Relaxed structures: amorphous B60H40 at 1.435 g/cm³

A learned potential made each cell by melting and quenching, and DFT then relaxed it at 0 K.

A cell of the glass, at a fixed density (84 B and 56 H atoms), relaxed in r2SCAN+rVV10:
140
Lattice="10.3728 0 0 0 10.3728 0 0 0 10.3728" pbc="T T T"
B 9.99 6.001 0.085
H 7.227 3.491 0.249
H 7.542 6.121 0.247
H 1.186 1.428 0.315
H 3.478 3.397 0.338
B 9.694 4.219 0.33
H 6.266 8.976 0.288
H 7.24 1.425 0.615
B 0.922 5.039 0.671
H 1.534 7.565 0.814
B 8.416 5.609 0.865
B 4.737 0.642 0.954
B 8.056 3.85 1.017
H 9.541 1.774 1.232
B 0.787 6.718 1.187
B 5.913 9.686 1.164
B 6.446 0.958 1.334
H 8.873 8.059 1.282
B 9.452 7.035 1.447
B 9.4 2.902 1.582
B 4.308 9.595 1.742
H 5.013 3.111 1.889
H 1.834 9.934 1.915
H 1.479 3.018 2.014
B 0.589 3.817 1.97
B 5.184 1.952 2.068
B 7.565 4.925 2.34
B 1.309 5.457 2.289
B 3.866 0.932 2.378
H 6.46 5.341 2.443
H 8.044 9.69 2.534
B 6.94 10.112 2.531
B 8.972 5.899 2.646
H 3.487 7.406 2.559
H 6.2 7.729 2.597
B 2.807 9.928 2.602
B 8.129 3.328 2.689
H 2.404 5.421 2.749
B 5.676 8.79 2.729
B 0.137 6.688 2.817
B 3.818 8.493 2.884
B 6.477 1.331 3.031
B 9.77 3.332 3.223
H 7.358 2.308 3.277
H 4.584 5.943 3.386
B 0.059 4.964 3.486
H 8.972 0.748 3.714
H 0.37 7.457 3.689
B 8.609 4.62 3.773
B 3.13 0.746 3.875
B 4.887 1.449 3.868
H 10.225 2.532 3.94
H 2.353 1.56 4.237
B 3.122 9.393 4.224
H 7.182 6.307 4.253
B 4.826 8.841 4.318
B 6.138 10.301 4.278
H 4.792 2.445 4.5
H 0.529 5.026 4.582
B 4.715 5.953 4.561
H 9.162 8.53 4.608
H 3.084 4.11 4.772
B 4.381 0.016 4.898
H 0.955 0.103 4.861
B 8.977 0.623 4.886
H 6.105 3.776 5.013
H 2.521 6.992 4.99
H 2.32 8.948 4.953
B 8.151 5.602 5.104
B 6.324 6.275 5.126
H 7.558 2.67 5.254
H 8.89 6.495 5.337
B 5.084 7.527 5.335
B 3.771 4.818 5.431
B 5.576 4.689 5.535
B 9.087 9.27 5.534
B 0.061 0.148 5.627
B 3.472 6.614 5.582
B 7.425 10.328 5.589
H 0.144 2.643 5.748
B 8.11 1.803 5.826
B 9.835 1.719 6.024
H 2.2 2.648 6.018
B 6.546 7.438 6.362
H 7.978 5.136 6.479
B 7.609 8.742 6.516
B 4.366 0.15 6.605
B 6.804 5.648 6.56
H 1.088 8.684 6.702
B 0.106 9.342 6.815
B 4.393 4.292 6.853
H 1.945 5.247 7.018
B 3.089 5.586 6.998
B 2.502 2.253 7.083
B 5.147 8.002 7.1
B 7.388 1.205 7.174
B 9.154 8.344 7.24
B 4.269 1.759 7.329
H 9.344 7.174 7.308
B 3.482 7.322 7.279
H 2.656 8.166 7.261
B 2.9 0.596 7.354
B 10.368 0.679 7.414
B 5.705 0.868 7.422
B 8.909 1.9 7.44
B 6.947 10.045 7.576
B 5.334 9.593 7.709
B 5.835 4.848 7.805
B 6.278 6.626 8.002
B 1.475 1.183 8.099
H 8.949 2.91 8.064
B 3.646 3.114 8.135
H 6.518 3.955 8.203
B 4.152 4.776 8.291
B 8.127 9.109 8.401
B 9.754 9.583 8.359
B 4.203 0.262 8.459
B 8.434 0.477 8.465
B 1.949 2.822 8.615
H 1.186 3.719 8.633
B 4.642 7.425 8.624
B 3.394 6.249 8.701
H 7.228 6.815 8.678
B 2.522 0.01 8.999
B 4.727 1.956 9.012
B 5.107 5.839 9.188
H 9.874 6.378 9.337
H 7.713 8.535 9.347
H 2.187 9.278 9.261
H 5.8 2.279 9.397
H 10.348 9.321 9.354
H 8.25 0.919 9.55
H 2.519 6.345 9.478
H 4.564 8.265 9.476
H 9.735 3.701 9.637
B 1.963 1.476 9.795
B 3.284 2.675 9.794
B 3.673 0.936 10.008
H 1.788 4.702 10.33
H 5.433 5.671 10.317

A cell of the glass, at a fixed density (84 B and 56 H atoms), relaxed in r2SCAN+rVV10:
140
Lattice="10.3728 0 0 0 10.3728 0 0 0 10.3728" pbc="T T T"
B 4.573 1.086 0.113
B 10.197 4.216 0.097
B 6.496 7.861 0.09
B 2.417 2.992 0.216
H 6.131 4.927 0.215
B 6.707 9.64 0.191
H 8.693 6.231 0.326
H 3.887 6.743 0.356
H 8.883 8.5 0.546
H 2.863 9.481 0.521
H 0.645 1.101 0.588
H 0.962 6.352 0.61
B 3.071 0.262 0.719
B 1.756 1.444 0.778
H 7.063 2.451 0.88
H 10.269 3.939 1.243
B 4.939 2.376 1.298
B 5.843 5.367 1.281
B 4.497 6.468 1.324
B 3.6 3.522 1.369
H 6.605 9.785 1.367
B 6.023 7.128 1.488
B 4.222 0.821 1.827
H 9.924 10.253 1.801
B 2.13 2.709 1.947
B 6.539 2.736 1.904
B 4.289 4.866 2.147
H 8.288 5.892 2.1
H 9.414 7.801 2.13
H 1.982 8.412 2.188
B 2.548 1 2.295
H 2.308 6.452 2.339
B 7.158 6.03 2.397
H 4.371 8.821 2.492
B 6.248 4.375 2.556
B 3.709 2.301 2.658
H 1.357 3.272 2.651
H 8.734 3.742 2.668
B 3.425 6.309 2.665
B 4.758 7.707 2.687
H 7.877 0.871 2.917
B 5.393 1.779 2.902
B 10.335 9.904 2.861
B 7.661 3.409 3.033
B 6.621 7.571 2.998
H 7.342 8.502 2.989
B 9.933 8.267 3.085
B 1.369 8.719 3.149
B 7.152 1.742 3.237
B 1.541 0.233 3.4
H 0.669 6.017 3.536
H 9.915 1.896 3.805
B 3.688 5.164 3.871
B 0.091 0.877 4.031
B 5.054 4.251 4.018
B 0.533 7.097 4.008
B 6.689 4.499 4.208
B 6.963 6.363 4.17
B 3.994 6.905 4.16
B 9.198 9.47 4.245
H 8.068 9.818 4.231
B 4.511 2.557 4.259
H 2.717 4.7 4.361
B 5.553 7.473 4.406
B 6.028 1.609 4.581
B 9.436 7.665 4.643
B 2.318 9.548 4.558
B 7.371 2.79 4.66
H 8.279 6.86 4.664
H 3.501 9.646 4.681
B 1.815 7.98 4.761
H 3.548 2.259 4.895
B 5.328 5.794 4.989
H 3.059 7.346 4.977
B 1.406 0.596 5.106
H 5.663 8.398 5.144
H 5.986 0.611 5.247
B 5.767 3.209 5.271
H 8.292 2.647 5.381
H 1.059 4.344 5.439
B 10.276 10.257 5.38
B 0.421 7.44 5.718
H 1.929 1.397 5.809
B 9.731 8.849 5.875
H 9.047 5.099 6
B 1.203 9.176 6.007
H 5.255 5.676 6.162
H 5.515 3.416 6.408
H 7.422 7.04 6.487
B 1.033 4.733 6.561
H 3.109 6.306 6.84
B 9.66 5.095 7.026
B 0.531 6.382 7.003
H 1.66 9.282 7.097
H 8.824 1.218 7.236
H 8.457 2.957 7.189
B 8.741 9.108 7.194
B 6.965 9.653 7.227
H 5.048 7.634 7.288
B 7.469 7.916 7.266
B 2.157 5.826 7.365
H 4.336 10.238 7.437
H 2.934 3.324 7.62
B 8.284 0.32 7.778
H 6.517 1.917 7.803
B 0.427 3.712 7.776
B 2.093 4.135 7.831
B 5.88 8.334 7.76
B 9.106 3.605 7.919
B 5.34 9.99 8.018
H 7.407 5.477 8.106
B 6.675 0.798 8.161
B 8.528 5.167 8.402
B 9.772 6.504 8.45
B 8.807 7.946 8.457
B 1.228 6.761 8.551
H 2.666 1.193 8.704
H 1.566 7.863 8.848
B 9.262 9.596 8.76
B 7.101 7.775 8.947
H 10.369 9.904 9.049
B 2.212 5.412 9.054
B 10.155 2.986 9.177
H 10.327 1.826 9.305
H 4.734 3.416 9.367
B 5.375 8.944 9.423
B 1.328 3.956 9.543
B 7.828 0.235 9.57
B 5.716 0.262 9.553
B 8.721 3.906 9.583
H 3.233 5.548 9.621
H 6.773 6.776 9.712
B 2.966 1.487 9.817
H 4.34 8.481 9.766
B 9.25 5.55 9.911
B 0.69 5.75 9.986
B 8.216 8.827 9.997
H 7.751 3.45 10.068
H 8.28 1.096 10.249
B 4.119 2.791 10.171

A cell of the glass, at a fixed density (84 B and 56 H atoms), relaxed in r2SCAN+rVV10:
140
Lattice="10.3728 0 0 0 10.3728 0 0 0 10.3728" pbc="T T T"
B 1.489 0.67 0.038
H 6.601 3.683 0.169
H 3.598 3.888 0.183
B 8.447 7.386 0.199
B 3.546 9.16 0.179
B 6.726 4.849 0.306
B 8.24 5.594 0.347
B 6.647 7.689 0.331
H 1.121 8.383 0.332
B 1.774 9.386 0.316
H 4.531 6.214 0.455
B 5.712 6.18 0.527
B 3.035 2.931 0.598
H 0.191 5.756 0.893
B 0.576 1.584 1.139
B 4.167 1.599 1.089
H 9.772 1.463 1.177
H 5.264 2.058 1.221
B 9.482 6.11 1.246
H 7.603 9.631 1.392
B 4.289 10.184 1.416
B 1.541 3.006 1.508
B 7.671 8.441 1.458
H 0.989 4.025 1.71
B 1.425 0.098 1.834
H 7.858 2.517 1.918
B 6.612 5.582 1.858
B 9.243 7.732 1.873
B 2.835 9.389 1.853
H 5.282 9.813 1.942
H 10.174 8.447 1.973
B 8.262 5.011 2.053
B 6.366 7.326 2.119
B 3.061 2.466 2.254
H 0.56 9.903 2.418
H 2.71 8.423 2.514
B 3.081 0.655 2.563
B 1.569 1.679 2.638
B 8.305 3.402 2.582
H 5.364 7.73 2.605
H 9.576 3 2.776
B 9.107 6.361 2.968
B 7.973 7.717 3.024
H 3.627 3.103 3.079
H 1.912 4.735 3.149
B 7.322 6.13 3.223
H 3.402 0.42 3.695
H 0.991 1.673 3.668
H 1.843 7.458 3.665
B 9.285 3.245 4.01
H 4.664 4.618 3.952
H 7.955 8.38 3.98
B 1.363 5.029 4.141
H 6.11 9.561 4.141
B 7.668 2.942 4.234
B 10.172 5.964 4.242
H 9.066 9.907 4.237
B 1.395 6.723 4.467
B 7.236 1.401 4.577
H 4.773 7.583 4.718
B 10.25 4.33 4.797
B 6.75 5.857 4.818
B 5.184 5.007 4.946
B 6.619 10.218 4.982
B 8.45 0.106 5.07
B 8.779 1.965 5.133
H 1.939 2.808 5.227
H 4.879 1.972 5.304
H 9.912 8.212 5.321
B 1.407 3.846 5.446
B 5.285 6.746 5.386
H 0.539 0.775 5.509
B 0.044 7.152 5.491
B 5.955 1.319 5.649
B 6.74 4.254 5.553
B 2.26 5.444 5.555
B 7.336 2.519 5.93
B 9.848 0.994 5.987
B 9.526 5.586 6.006
H 2.376 8.209 5.965
B 1.753 7.199 6.107
H 7.503 8.159 6.172
B 7.808 5.57 6.31
B 6.805 6.979 6.288
B 7.492 9.502 6.288
B 4.289 5.643 6.363
B 10.34 3.991 6.541
B 5.172 4.11 6.468
B 4.751 2.397 6.603
B 5.988 10.289 6.654
H 3.726 1.886 6.896
B 9.353 2.589 6.86
B 2.656 5.888 7.038
H 4.957 9.8 6.965
B 1.657 4.346 7.146
B 0.242 6.862 7.112
B 9.019 10.043 7.08
B 6.304 1.635 7.243
B 5.319 6.918 7.157
H 9.669 9.053 7.197
B 6.76 4.436 7.322
H 2.305 3.437 7.564
B 9.912 1.105 7.704
B 7.519 2.81 7.655
H 4.814 7.819 7.733
B 5.195 5.284 7.834
B 5.668 3.136 7.929
B 0.077 5.157 7.871
B 6.781 6.115 7.901
B 2.003 7.16 7.93
B 7.307 10.079 7.93
H 0.668 0.959 8.049
H 2.556 10.043 8.275
H 2.632 8.05 8.35
B 1.865 5.508 8.523
B 8.844 2.206 8.572
H 9.621 4.763 8.639
H 6.929 9.203 8.631
B 8.707 0.441 8.734
H 3.199 2.005 8.719
B 0.592 6.616 8.666
B 7.304 1.406 8.765
H 4.617 5.118 8.843
H 5.145 3.08 8.977
H 1.003 2.952 9.334
B 2.811 10.212 9.417
H 5.235 0.347 9.467
H 9.25 2.843 9.485
H 2.373 5.076 9.497
B 7.024 6.232 9.652
H 0.164 7 9.671
H 8.954 7.93 9.657
H 9.004 10.242 9.732
H 6.687 1.541 9.759
B 3.042 1.56 9.81
H 0.767 9.892 9.996
H 6.035 8.494 10.088
B 4.293 0.32 10.163
B 1.496 2.407 10.252
H 3.934 8.089 10.261

A cell of the glass, at a fixed density (84 B and 56 H atoms), relaxed in r2SCAN+rVV10:
140
Lattice="10.3728 0 0 0 10.3728 0 0 0 10.3728" pbc="T T T"
B 5.322 6.396 0.119
H 5.473 1.596 0.197
H 9.366 4.396 0.328
B 7.853 8.576 0.53
H 1.439 10.133 0.47
B 5.484 4.287 0.622
H 0.061 7.672 0.6
H 5.246 9.384 0.612
B 3.559 6.495 0.679
B 3.877 3.631 0.843
B 8.112 6.737 0.807
B 2.674 4.94 0.924
B 6.484 7.308 0.936
B 5.24 2.425 1.002
H 2.948 7.339 1.242
B 9.42 7.78 1.222
B 6.168 8.94 1.207
H 7.368 0.771 1.534
H 7.674 3.161 1.557
B 4.298 5.197 1.595
H 9.817 10.258 1.593
B 6.527 3.399 1.783
B 9.06 9.365 1.812
B 7.428 9.971 1.751
H 3.014 1.499 1.873
H 3.666 9.516 1.902
B 3.814 2.361 2.033
B 6.056 5.041 2.314
B 7.162 6.341 2.254
B 8.898 6.502 2.361
B 3.218 4.01 2.499
H 9.621 5.584 2.584
B 6.275 7.721 2.635
B 5.469 2.234 2.692
H 0.05 2.916 2.888
H 2.096 4.203 2.853
B 9.364 8.078 2.985
B 6.373 9.437 3.028
B 3.746 9.333 3.068
H 3.044 6.849 3.2
B 4.586 4.871 3.288
B 8.153 9.32 3.304
B 5.899 3.743 3.41
B 7.844 7.394 3.55
B 6.143 1.047 3.611
B 4.281 3.162 3.59
H 10.284 8.11 3.723
H 1.357 9.096 3.734
H 8.421 4.224 3.764
B 3.491 7.754 3.794
B 5.135 8.379 3.761
H 0.384 0.228 3.855
H 3.021 1.203 3.901
B 10.215 2.693 4.039
B 5.105 10.059 4.01
H 4.317 5.57 4.174
B 2.444 9.114 4.165
B 3.423 0.179 4.255
H 6.558 3.774 4.37
B 8.503 0.002 4.613
B 0.043 1.046 4.631
H 3.918 2.881 4.678
B 8.915 3.72 4.711
H 7.658 7.124 4.688
B 7.292 1.259 4.847
B 8.898 1.81 4.775
H 1.215 4.563 4.826
H 2.224 2.333 4.963
B 1.086 2.259 5.175
B 0.354 3.894 5.322
B 4.64 7.544 5.252
H 7.392 0.125 5.436
H 9.548 6.132 5.356
B 2.949 8.019 5.44
B 5.586 8.978 5.404
H 9.085 9.496 5.365
H 5.111 6.514 5.582
B 4.57 0.014 5.664
B 2.923 9.766 5.719
H 6.779 1.957 5.841
B 9.453 5.062 5.848
H 6.706 8.891 5.771
H 6.923 4.913 5.852
H 2.103 7.292 5.858
B 8.013 2.558 5.963
B 7.88 4.299 6.147
H 4.915 0.964 6.298
B 0.474 0.982 6.38
B 4.21 8.807 6.413
B 9.227 9.122 6.615
H 8.534 8.188 6.847
H 2.829 2.259 6.935
B 0.507 2.787 6.888
H 5.437 4.496 6.945
B 1.91 10.355 6.883
B 0.231 4.519 7.049
B 0.322 9.694 7.039
B 9.249 1.991 7.074
H 3.218 6.601 7.158
H 1.058 5.316 7.324
H 8.358 10.105 7.318
B 1.872 1.705 7.358
H 2.657 4.065 7.483
B 8.872 4.812 7.48
B 9.434 0.366 7.623
B 8.057 3.231 7.58
H 4.347 8.71 7.579
B 5.012 4.903 7.966
B 9.734 3.408 8.1
B 3.772 6.123 8.061
H 8.597 5.748 8.154
H 6.139 7.204 8.198
H 7.196 2.921 8.331
B 3.365 4.478 8.316
H 1.973 8.249 8.339
B 1.536 9.342 8.278
B 2.445 0.441 8.528
B 5.368 6.431 8.671
H 3.593 0.538 8.813
B 10.265 9.612 8.796
H 4.93 2.54 8.897
B 1.274 1.656 9.021
H 9.577 8.708 9.085
B 10.062 0.835 9.241
B 4.673 3.65 9.187
H 7.095 4.747 9.391
H 1.489 5.933 9.39
B 5.94 4.958 9.465
B 2.762 5.718 9.525
B 3.947 7.087 9.523
H 3.706 8.241 9.492
B 10.233 2.453 9.581
B 1.21 10.358 9.698
B 1.364 3.158 9.845
B 2.896 3.886 9.835
H 7.855 8.953 9.78
B 10.258 4.005 10.022
H 9.366 1.491 10.136
B 1.356 4.844 10.275
H 8.266 6.006 10.267

A cell of the glass, at a fixed density (84 B and 56 H atoms), relaxed in r2SCAN+rVV10:
140
Lattice="10.3728 0 0 0 10.3728 0 0 0 10.3728" pbc="T T T"
H 4.304 6.005 0.014
B 6.273 2.581 0.084
H 2.058 7.45 0.148
B 2.823 2.35 0.158
B 4.554 4.864 0.164
B 1.251 6.606 0.238
B 9.153 3.96 0.382
B 8.452 6.716 0.406
H 3.286 10.363 0.37
H 0.015 8.44 0.517
B 6.138 4.317 0.578
B 3.721 1.039 0.736
B 1.703 4.95 0.706
B 10.117 7.29 0.714
H 6.535 8.278 0.711
B 0.112 1.049 0.79
H 6.275 0.382 0.896
B 7.763 5.069 0.883
B 0.064 2.719 1.011
B 7.596 3.286 1.036
B 3.139 4.018 0.958
B 5.524 1.279 1.137
B 8.897 1.722 1.057
H 0.571 0.351 1.632
B 0.213 4.347 1.569
B 4.822 4.194 1.744
B 0.733 5.999 1.707
B 7.141 7.957 1.677
B 6.169 2.918 1.812
B 8.902 7.528 1.924
B 2.954 2.08 2.023
H 8.574 10.087 1.964
H 8.4 1.528 2.103
H 0.488 3.219 2.197
B 7.723 6.242 2.178
B 4.259 0.868 2.349
H 1.863 1.829 2.412
B 8.279 9.075 2.457
H 4.067 10.137 2.727
B 3.531 3.689 2.758
H 5.197 6.638 2.764
H 1.137 6.23 2.887
B 6.323 7.018 2.929
B 5.631 1.738 2.972
B 0.014 5.416 3.132
B 6.68 8.77 3.139
H 5.821 9.561 3.098
B 5.214 3.434 3.252
B 9.083 6.435 3.321
H 2.814 4.417 3.363
H 9.39 2.116 3.495
B 4.014 2.19 3.489
B 9.479 8.183 3.459
H 0.238 8.525 3.538
H 6.454 1.205 3.629
H 2.995 6.721 3.799
H 0.509 4.637 3.882
B 7.488 6.138 3.968
H 5.744 4.066 4.099
B 8.071 8.918 4.16
H 4.213 8.907 4.267
H 7.237 5.126 4.528
B 6.854 7.698 4.478
H 0.617 10.265 4.537
H 3.578 1.905 4.557
B 9.466 1.879 4.646
H 1.473 2.604 4.704
B 8.568 7.326 4.746
H 7.911 10.069 4.857
B 3.082 6.896 4.966
H 7.083 2.517 5.089
H 1.831 9.152 5.06
B 0.031 0.592 5.276
B 4.135 8.342 5.305
B 8.719 0.565 5.446
B 0.602 2.253 5.433
H 9.506 4.413 5.436
B 8.075 2.203 5.649
B 5.824 7.814 5.747
B 2.373 8.365 5.738
H 9.021 7.115 5.823
B 9.567 3.344 5.943
H 0.687 6.358 5.904
B 4.57 6.657 5.872
H 5.362 0.039 5.967
H 3.193 4.499 5.973
B 3.184 5.663 6.187
B 1.773 6.755 6.157
B 5.137 9.352 6.452
B 9.647 10.278 6.764
B 0.757 1.102 6.911
B 0.747 2.944 6.948
H 6.703 5.746 6.947
H 9.65 9.091 6.858
H 1.694 3.65 7.04
B 5.917 6.63 6.988
B 3.531 8.841 6.957
B 8.174 3.015 7.106
H 1.799 0.582 7.185
B 8.143 1.114 7.171
H 7.267 3.76 7.231
B 2.038 8.009 7.402
B 6.268 8.319 7.365
H 7.149 0.595 7.558
B 4.29 6.122 7.62
B 2.554 6.376 7.666
H 7.369 8.654 7.65
B 9.71 3.556 7.843
H 1.201 8.53 8.047
H 4.483 5.067 8.079
B 4.831 8.988 8.128
B 9.652 0.769 8.183
B 0.232 2.165 8.418
H 5.824 3.868 8.413
H 1.945 5.444 8.409
B 3.566 7.659 8.398
B 8.818 2.252 8.502
H 9.951 7.213 8.545
B 5.344 7.338 8.466
H 4.679 1.375 8.796
H 3.03 3.892 8.761
H 7.604 5.234 8.806
H 4.801 9.761 9.018
B 9.9 4.716 9.051
H 1.201 10.159 9.31
B 1.083 5.349 9.442
B 0.424 0.663 9.492
B 5.388 3.65 9.484
B 10.037 6.461 9.458
H 5.75 7.033 9.527
H 3.259 7.855 9.519
B 8.434 5.383 9.635
B 3.675 3.58 9.701
B 4.593 2.028 9.783
H 7.786 7.272 9.951
B 9.098 0.609 10.059
B 1.147 2.171 10.07
B 8.107 2.296 10.055
H 8.384 10.034 10.115
B 0.563 3.885 10.237
